Relaxed structures from a DFT study of the reaction O-H* + O-TiCl3* → (O)2TiCl2* + HCl (later ligand exchange; following O-H* + TiCl4 → O-TiCl3* + HCl; the grafted Ti is bonded to one O and two OH of the surface) on hydroxylated α-Al2O3(0001), with 15.3 bridging OH per nm²

They can include metastable forms and reference structures, such as a clean host or a free molecule. Learned potentials proposed many of the starting structures, and made any amorphous part.

A slab (Al49Cl2H19O84Ti), relaxed in r2SCAN+rVV10 with the first 35 atoms held:
155
Lattice="12.5758 0 0 -6.2879 10.891 0 0 0 22.5" pbc="T T F"
Al 0.001 0 6
Al 8.085 1.556 6
Al 3.594 3.112 6
Al -0.897 4.668 6
Al 7.187 6.224 6
Al 2.696 7.78 6
Al -1.796 9.335 6
O 11.002 0.59 6.137
O 1.299 1.069 6.137
O 3.871 1.453 6.137
O 6.511 2.146 6.137
O 9.383 2.625 6.137
O -0.621 3.009 6.137
O 2.019 3.702 6.137
O 4.892 4.181 6.137
O 7.464 4.565 6.137
O -2.472 5.258 6.137
O 0.401 5.737 6.137
O 2.972 6.121 6.137
O 5.612 6.814 6.137
O -4.091 7.293 6.137
O -1.519 7.677 6.137
O 1.121 8.369 6.137
O 3.994 8.848 6.137
O 6.565 9.233 6.137
O -3.37 9.925 6.137
O -0.498 10.404 6.137
O 2.074 10.789 6.137
Al 5.391 1.038 7.002
Al 0.899 2.594 7.002
Al 8.984 4.149 7.002
Al 4.492 5.705 7.002
Al 0.001 7.261 7.002
Al -4.491 8.817 7.002
Al 3.594 10.373 7.002
Al 2.694 0.517 7.281
Al 10.778 2.073 7.282
Al 6.292 3.631 7.28
Al 1.796 5.189 7.279
Al -2.694 6.743 7.281
Al 5.39 8.3 7.281
Al 0.9 9.854 7.281
O 4.273 0.07 8.285
O 6.786 0.562 8.277
O 9.597 0.933 8.276
O -0.215 1.623 8.284
O 2.296 2.118 8.283
O 5.105 2.491 8.281
O 7.868 3.177 8.279
O 10.384 3.667 8.279
O 0.615 4.043 8.287
O 3.376 4.73 8.278
O 5.891 5.225 8.279
O 8.701 5.599 8.275
O -1.111 6.288 8.284
O 1.399 6.778 8.28
O 4.208 7.154 8.276
O 6.972 7.846 8.278
O -3.091 8.341 8.273
O -0.284 8.713 8.274
O 2.479 9.402 8.274
O 4.992 9.893 8.274
O -4.777 10.272 8.28
Al 3.594 3.115 9.131
Al 8.088 1.554 9.154
Al -0.905 4.664 9.157
Al 7.194 6.224 9.151
Al 2.696 7.786 9.156
Al -1.793 9.331 9.15
Al 6.281 10.886 9.157
Al 5.395 1.038 9.611
Al 0.886 2.596 9.612
Al 8.982 4.148 9.613
Al 4.507 5.718 9.605
Al 0 7.265 9.614
Al -4.5 8.814 9.609
Al 3.587 10.368 9.616
O 2.983 6.325 10.449
O 8.352 0.123 10.457
O 11.184 0.474 10.459
O 1.112 0.978 10.475
O 3.857 1.686 10.469
O 6.688 2.043 10.466
O 9.192 2.517 10.463
O -0.621 3.226 10.485
O 2.196 3.597 10.495
O 4.704 4.085 10.472
O 7.467 4.793 10.461
O -2.284 5.141 10.462
O 0.212 5.61 10.476
O 5.81 6.705 10.458
O 8.315 7.186 10.453
O -1.517 7.904 10.46
O 1.312 8.254 10.45
O 3.806 8.738 10.457
O 6.566 9.461 10.466
O -3.189 9.811 10.459
O -0.688 10.301 10.466
Al 2.683 0.499 11.343
Al 1.806 5.225 11.324
Al 10.76 2.058 11.394
Al 6.312 3.65 11.4
Al -2.681 6.745 11.39
Al 5.389 8.289 11.419
Al 0.908 9.842 11.39
Al 8.049 1.575 11.728
Al 3.634 3.139 11.682
Al -0.934 4.672 11.739
Al 7.191 6.26 11.718
Al 2.705 7.792 11.742
Al -1.816 9.366 11.729
Al 6.249 10.887 11.738
O 1.535 6.648 12.519
O 4.049 0.031 12.596
O 6.919 0.444 12.6
H 4.826 0.617 12.621
O 9.584 1.092 12.562
O -0.475 1.508 12.629
O 5.135 2.669 12.564
O 7.66 3.107 12.623
O 10.507 3.548 12.602
O 6.024 5.153 12.582
O 8.721 5.771 12.56
O -1.317 6.207 12.611
H -0.557 6.812 12.644
O 4.231 7.372 12.597
O 6.795 7.777 12.605
O -2.944 8.237 12.599
H 7.547 8.388 12.644
O -0.282 8.887 12.566
O 2.262 9.312 12.613
O 5.115 9.767 12.586
O -4.76 10.503 12.572
H 0.264 2.122 12.661
O 2.47 2.096 12.705
H 8.421 3.71 12.661
O 0.544 4.182 12.748
O 3.083 4.546 12.722
H 4.455 6.442 12.741
H 3.021 9.917 12.669
H 7.275 0.175 13.45
H 2.877 1.588 13.423
H 9.778 1.293 13.477
H 5.317 2.873 13.48
H -1.731 3.308 13.469
H 6.307 4.932 13.472
H 8.89 5.992 13.475
H 1.668 6.511 13.468
H -2.601 7.976 13.456
H -0.087 9.08 13.483
H 5.329 9.427 13.458
H -4.633 10.715 13.499
Ti 1.856 3.87 13.862
Cl 1.741 5.538 15.411
Cl 1.811 2.195 15.48

A slab (Al49Cl2H19O84Ti), relaxed in r2SCAN+rVV10 with the first 35 atoms held:
155
Lattice="12.5758 0 0 -6.2879 10.891 0 0 0 22.5" pbc="T T F"
Al 0.001 0 6
Al 8.085 1.556 6
Al 3.594 3.112 6
Al -0.897 4.668 6
Al 7.187 6.224 6
Al 2.696 7.78 6
Al -1.796 9.335 6
O 11.002 0.59 6.137
O 1.299 1.069 6.137
O 3.871 1.453 6.137
O 6.511 2.146 6.137
O 9.383 2.625 6.137
O -0.621 3.009 6.137
O 2.019 3.702 6.137
O 4.892 4.181 6.137
O 7.464 4.565 6.137
O -2.472 5.258 6.137
O 0.401 5.737 6.137
O 2.972 6.121 6.137
O 5.612 6.814 6.137
O -4.091 7.293 6.137
O -1.519 7.677 6.137
O 1.121 8.369 6.137
O 3.994 8.848 6.137
O 6.565 9.233 6.137
O -3.37 9.925 6.137
O -0.498 10.404 6.137
O 2.074 10.788 6.137
Al 5.39 1.038 7.002
Al 0.899 2.594 7.002
Al 8.984 4.149 7.002
Al 4.492 5.705 7.002
Al 0.001 7.261 7.002
Al -4.49 8.817 7.002
Al 3.594 10.373 7.002
Al 2.696 0.515 7.278
Al 10.777 2.073 7.281
Al 6.293 3.629 7.281
Al 1.796 5.189 7.275
Al -2.695 6.745 7.281
Al 5.391 8.299 7.283
Al 0.899 9.858 7.284
O 4.275 0.069 8.277
O 6.791 0.564 8.279
O 9.599 0.935 8.282
O -0.216 1.619 8.283
O 2.297 2.111 8.269
O 5.111 2.491 8.276
O 7.872 3.178 8.285
O 10.383 3.667 8.278
O 0.613 4.045 8.279
O 3.375 4.732 8.283
O 5.891 5.225 8.279
O 8.703 5.599 8.281
O -1.114 6.29 8.275
O 1.402 6.787 8.281
O 4.205 7.153 8.281
O 6.972 7.843 8.278
O -3.093 8.34 8.274
O -0.284 8.714 8.282
O 2.475 9.404 8.284
O 4.99 9.893 8.278
O -4.777 10.267 8.275
Al 3.602 3.098 9.132
Al -0.908 4.668 9.139
Al 8.089 1.556 9.167
Al 7.194 6.223 9.152
Al 2.696 7.793 9.158
Al -1.802 9.341 9.159
Al 6.287 10.878 9.156
Al 5.399 1.034 9.618
Al 0.884 2.564 9.594
Al 8.982 4.149 9.624
Al 4.506 5.709 9.602
Al -0.012 7.291 9.608
Al -4.489 8.816 9.613
Al 3.588 10.381 9.624
O 2.202 3.563 10.432
O 0.216 5.646 10.442
O 8.359 0.131 10.47
O 11.19 0.483 10.473
O 1.118 0.956 10.462
O 3.869 1.678 10.458
O 6.694 2.044 10.475
O 9.207 2.528 10.482
O -0.602 3.239 10.473
O 4.692 4.079 10.472
O 7.461 4.791 10.47
O -2.276 5.145 10.472
O 2.963 6.348 10.461
O 5.8 6.705 10.456
O 8.302 7.185 10.466
O -1.535 7.893 10.454
O 1.305 8.246 10.494
O 3.81 8.737 10.462
O 6.565 9.454 10.46
O -3.184 9.811 10.46
O -0.684 10.299 10.459
Al 1.796 5.157 11.178
Al 2.702 0.505 11.389
Al 10.791 2.08 11.417
Al 6.291 3.632 11.41
Al -2.699 6.743 11.4
Al 5.398 8.298 11.394
Al 0.895 9.863 11.429
Al 12.559 0.015 11.728
Al 3.577 3.108 11.701
Al -0.878 4.682 11.716
Al 7.16 6.243 11.72
Al -1.794 9.35 11.732
Al 8.065 1.578 11.75
Al 2.689 7.823 11.757
O -1.274 6.241 12.547
O 4.235 7.309 12.543
O 6.911 0.46 12.591
O 9.616 1.124 12.581
O -0.403 1.537 12.63
O 2.431 2.024 12.6
O 5.09 2.691 12.587
O 7.653 3.106 12.635
O -1.976 3.57 12.637
O 0.702 4.344 12.614
O 3.125 4.702 12.55
O 6.008 5.129 12.588
H 3.894 5.309 12.612
O 8.691 5.775 12.594
O 6.77 7.766 12.62
O -2.945 8.23 12.605
H 7.52 8.385 12.642
O -0.27 8.951 12.612
O 2.298 9.353 12.609
O 5.137 9.779 12.596
H 3.047 9.97 12.641
O -4.761 10.438 12.564
O -2.225 10.882 12.608
H 4.832 0.582 12.663
H 0.374 2.117 12.679
H 8.389 3.737 12.686
H -0.087 8.009 12.725
O 1.629 6.747 12.809
H 2.792 1.755 13.449
H 7.126 0.115 13.461
H 9.77 1.329 13.503
H 5.241 2.905 13.508
H -1.601 3.307 13.482
H 6.286 4.899 13.477
H -1.373 6.147 13.502
H 8.757 6.09 13.497
H 4.386 7.431 13.482
H -2.626 8.089 13.499
H 5.454 9.509 13.46
H -4.586 10.649 13.481
Ti 1.538 5.363 13.862
Cl -0.196 5.627 15.36
Cl 3.181 5.064 15.453

A slab (Al49Cl2H19O84Ti), relaxed in r2SCAN+rVV10 with the first 35 atoms held:
155
Lattice="12.5758 0 0 -6.2879 10.891 0 0 0 22.5" pbc="T T F"
Al 0.001 0 6
Al 8.085 1.556 6
Al 3.594 3.112 6
Al -0.897 4.668 6
Al 7.187 6.224 6
Al 2.696 7.78 6
Al -1.796 9.335 6
O 11.002 0.59 6.137
O 1.299 1.069 6.137
O 3.871 1.453 6.137
O 6.511 2.146 6.137
O 9.383 2.625 6.137
O -0.621 3.009 6.137
O 2.019 3.702 6.137
O 4.892 4.181 6.137
O 7.464 4.565 6.137
O -2.472 5.258 6.137
O 0.401 5.737 6.137
O 2.972 6.121 6.137
O 5.612 6.814 6.137
O -4.091 7.293 6.137
O -1.519 7.677 6.137
O 1.121 8.369 6.137
O 3.994 8.848 6.137
O 6.565 9.233 6.137
O -3.37 9.925 6.137
O -0.498 10.404 6.137
O 2.074 10.789 6.137
Al 5.391 1.038 7.002
Al 0.899 2.594 7.002
Al 8.984 4.149 7.002
Al 4.492 5.705 7.002
Al 0.001 7.261 7.002
Al -4.491 8.817 7.002
Al 3.594 10.373 7.002
Al 2.696 0.515 7.278
Al 10.777 2.073 7.281
Al 6.293 3.629 7.281
Al 1.796 5.189 7.275
Al -2.695 6.745 7.281
Al 5.391 8.299 7.282
Al 0.899 9.858 7.284
O 4.275 0.069 8.277
O 6.791 0.563 8.279
O 9.599 0.935 8.281
O -0.216 1.619 8.283
O 2.297 2.111 8.27
O 5.111 2.491 8.276
O 7.872 3.178 8.285
O 10.383 3.667 8.278
O 0.613 4.045 8.279
O 3.375 4.732 8.283
O 5.891 5.225 8.279
O 8.703 5.599 8.28
O -1.114 6.29 8.275
O 1.401 6.786 8.281
O 4.205 7.154 8.28
O 6.971 7.843 8.278
O -3.093 8.34 8.274
O -0.284 8.714 8.282
O 2.475 9.404 8.284
O 4.99 9.893 8.278
O -4.777 10.267 8.275
Al 3.602 3.099 9.132
Al -0.908 4.667 9.139
Al 8.089 1.556 9.167
Al 7.194 6.223 9.152
Al 2.696 7.792 9.158
Al -1.802 9.341 9.158
Al 6.287 10.878 9.155
Al 5.399 1.034 9.618
Al 0.884 2.565 9.594
Al 8.982 4.148 9.623
Al 4.506 5.709 9.601
Al -0.012 7.291 9.607
Al -4.489 8.816 9.613
Al 3.588 10.381 9.624
O 2.202 3.565 10.433
O 0.216 5.646 10.443
O 8.359 0.13 10.469
O 11.19 0.483 10.473
O 1.118 0.956 10.462
O 3.869 1.678 10.458
O 6.693 2.044 10.475
O 9.207 2.527 10.482
O -0.603 3.239 10.473
O 4.692 4.079 10.472
O 7.461 4.79 10.47
O -2.276 5.145 10.471
O 2.964 6.348 10.46
O 5.8 6.705 10.456
O 8.301 7.185 10.466
O -1.535 7.893 10.454
O 1.305 8.246 10.494
O 3.81 8.737 10.462
O 6.565 9.454 10.46
O -3.185 9.811 10.46
O -0.684 10.298 10.459
Al 1.797 5.16 11.18
Al 2.702 0.505 11.389
Al 10.79 2.079 11.416
Al 6.29 3.632 11.41
Al -2.699 6.743 11.399
Al 5.399 8.298 11.394
Al 0.895 9.862 11.429
Al 12.559 0.015 11.728
Al 8.065 1.577 11.75
Al 3.576 3.108 11.701
Al -0.879 4.681 11.715
Al 7.16 6.243 11.72
Al -1.794 9.35 11.732
Al 2.689 7.822 11.756
O -1.275 6.24 12.546
O 4.235 7.309 12.543
O 6.91 0.459 12.591
O 9.615 1.123 12.581
O -0.403 1.537 12.631
O 2.431 2.023 12.6
O 5.089 2.691 12.586
O 7.652 3.105 12.635
O -1.977 3.57 12.637
O 0.699 4.342 12.618
O 3.125 4.702 12.55
O 6.008 5.129 12.587
H 3.894 5.308 12.612
O 8.691 5.775 12.594
O 6.77 7.766 12.62
O -2.945 8.23 12.604
H 7.52 8.384 12.642
O -0.27 8.95 12.612
O 2.298 9.351 12.609
O 5.137 9.779 12.595
H 3.046 9.968 12.641
O -4.762 10.437 12.565
O -2.225 10.882 12.608
H 4.832 0.582 12.663
H 0.373 2.117 12.68
H 8.389 3.736 12.686
H -0.088 8.008 12.723
O 1.628 6.742 12.8
H 2.793 1.755 13.449
H 7.125 0.115 13.461
H 9.768 1.33 13.503
H 5.238 2.907 13.507
H -1.602 3.305 13.482
H 6.287 4.898 13.476
H -1.374 6.147 13.501
H 8.756 6.091 13.496
H 4.386 7.434 13.481
H -2.625 8.089 13.498
H 5.456 9.509 13.459
H -4.588 10.653 13.481
Ti 1.536 5.362 13.861
Cl -0.194 5.643 15.36
Cl 3.171 5.047 15.456
